Relaxed structures from a DFT study of one Kr atom on free-standing monolayer h-BN with a four-atom hole (one N and its three neighbours) whose 6 rim atoms are replaced by O

They can include metastable forms, forms that only their symmetry keeps from distorting, and reference structures, such as a clean host or a free molecule. Many lattices were held, and may come from another functional. Learned potentials proposed many of the starting structures, and made any amorphous part.

A sheet (33 B, 1 Kr, 29 N and 6 O atoms), relaxed in r2SCAN+rVV10:
69
Lattice="14.9898 0 0 -7.4949 12.9816 0 0 0 14" pbc="T T F"
O 1.202 2.254 5.749
O -6.145 10.814 5.744
O 6.144 10.814 5.749
O -4.942 12.897 5.744
N 7.495 0.003 5.784
B 3.712 0.672 5.756
B 6.24 0.72 5.774
B 8.749 0.72 5.776
B 11.278 0.672 5.761
N 3.685 2.128 5.756
N 11.305 2.128 5.759
N 6.231 2.162 5.765
N 8.759 2.162 5.766
O -1.202 2.254 5.75
B 0 2.921 5.759
B 2.437 2.879 5.758
B 4.959 2.864 5.761
B 7.495 2.882 5.764
B 10.03 2.864 5.764
B 12.553 2.879 5.761
N -2.491 4.326 5.774
N 2.49 4.326 5.773
N 4.987 4.316 5.764
N 7.495 4.328 5.761
N 10.002 4.316 5.765
N 0 4.357 5.78
B 3.743 5.045 5.773
B 11.246 5.045 5.774
B -1.251 5.063 5.786
B 1.251 5.063 5.785
B 6.243 5.05 5.763
B 8.746 5.05 5.763
N -1.251 6.499 5.8
N 1.25 6.499 5.8
N 3.749 6.49 5.781
N 6.251 6.505 5.764
N 8.739 6.505 5.763
N 11.24 6.49 5.781
B -2.5 7.212 5.794
B 0 7.216 5.806
B 2.499 7.212 5.795
B 4.998 7.218 5.772
B 9.992 7.218 5.772
B 7.495 7.255 5.761
N -2.493 8.65 5.799
N 2.492 8.65 5.8
N -4.994 8.662 5.77
N 0 8.655 5.812
N 4.994 8.662 5.773
N 7.495 8.727 5.755
B -3.736 9.368 5.783
B -1.246 9.374 5.806
B 1.246 9.374 5.807
B 3.736 9.368 5.786
B 6.22 9.432 5.758
B 8.769 9.432 5.755
N -3.722 10.804 5.778
N -1.242 10.816 5.8
N 1.242 10.816 5.801
N 3.722 10.804 5.781
B -4.966 11.522 5.754
B -2.486 11.534 5.784
B 0 11.541 5.797
B 2.485 11.534 5.787
B 4.965 11.522 5.76
O 4.942 12.896 5.751
N -2.504 12.976 5.772
N 2.503 12.976 5.775
Kr -7.473 12.977 8.256
